Relaxed surfaces of InGeTe3 (R-3)

Miller indices refer to the conventional cell with roughly a = 7.2 Å, c = 21.2 Å. A slab's termination, or an adsorbate's site, needn't be the most stable one. Unless it was free, the lattice is the bulk crystal's, which may come from another functional.

A (0001) slab (4 Ge, 4 In and 12 Te atoms), relaxed in r2SCAN+rVV10:
20
Lattice="7.1758 0 0 -3.5879 6.2144 0 0 0 25.3086" pbc="T T F"
Te 2.483 0.004 7.172
Te 5.931 2.148 7.172
Te 2.35 4.062 7.172
Ge 0 0 7.873
In 3.588 2.071 9.059
In 0 4.143 9.051
Ge 0 0 10.282
Te 1.24 2.161 10.957
Te -2.336 4.06 10.957
Te 1.096 6.208 10.957
Te 2.336 0.083 14.352
Te 5.936 1.982 14.352
Te 2.491 4.15 14.352
Ge 0 4.143 15.026
In 3.588 2.071 16.249
In 0 0 16.258
Ge 0 4.143 17.436
Te 4.826 0.08 18.137
Te 1.245 1.995 18.137
Te 4.693 4.139 18.137

A (10-17) slab (8 Ge, 8 In and 24 Te atoms), relaxed in r2SCAN+rVV10:
40
Lattice="7.1758 0 0 -3.5879 16.1499 0 0 0 27.9282" pbc="T T F"
Te -2 14.894 7.317
Te 4.987 1.006 8.018
Ge 0.239 0.447 8.711
Te 1.393 2.742 9.099
In 0.099 14.88 9.201
Te 4.915 4.564 9.939
Te 2.18 13.383 10.411
In 3.654 2.007 10.785
Te 1.157 6.426 10.885
Ge 3.527 15.546 10.857
Ge 3.637 6.143 11.537
In 0.07 3.741 11.647
Te -1.215 15.362 11.715
Te 4.849 8.39 11.85
Te 5.93 1.119 12.401
Te 1.235 10.044 12.677
Te 2.369 2.839 13.35
In -0.002 7.439 13.497
Te -2.522 11.999 13.642
Ge 3.616 5.072 13.697
Ge -0.028 11.667 14.231
Te 6.109 4.74 14.286
In 3.589 9.3 14.431
Te 1.219 13.901 14.578
Te 2.353 6.695 15.251
Te -2.342 15.621 15.527
Te -1.261 8.349 16.078
Te 4.803 1.377 16.213
In 3.518 12.999 16.282
Ge -0.049 10.596 16.391
Te 2.431 10.313 17.043
Ge 0.061 1.193 17.071
In -0.066 14.732 17.143
Te 1.408 3.356 17.517
Te -1.327 12.175 17.989
In 3.489 1.86 18.727
Te 2.195 13.997 18.829
Ge 6.937 0.143 19.217
Te -1.4 15.733 19.91
Te 5.587 1.845 20.611

A (0001) slab (6 Ge, 6 In and 18 Te atoms), relaxed in r2SCAN+rVV10 with the first 10 atoms held:
30
Lattice="7.1758 0 0 -3.5879 6.2144 0 0 0 32.419" pbc="T T F"
Te 2.327 0.097 14.28
Te 5.928 1.967 14.28
Te 2.508 4.151 14.28
Ge 0 4.143 14.991
In 0 0 16.213
In 3.588 2.071 16.206
Ge 0 4.143 17.428
Te 4.835 0.104 18.139
Te 1.26 1.975 18.139
Te 4.668 4.135 18.139
Te 2.483 0.003 7.094
Te 5.931 2.149 7.094
Te 2.349 4.062 7.094
Ge 0 0 7.795
In 3.588 2.071 8.983
In 0 4.143 8.976
Ge 0 0 10.203
Te 1.241 2.161 10.88
Te -2.337 4.059 10.88
Te 1.096 6.208 10.88
Te -1.096 2.077 21.539
Te 2.337 4.226 21.539
Te -1.241 6.125 21.539
Ge 3.588 2.071 22.216
In 0 0 23.436
In 0 4.143 23.443
Ge 3.588 2.071 24.624
Te 1.104 2.068 25.325
Te -2.349 4.224 25.325
Te 1.245 6.137 25.325
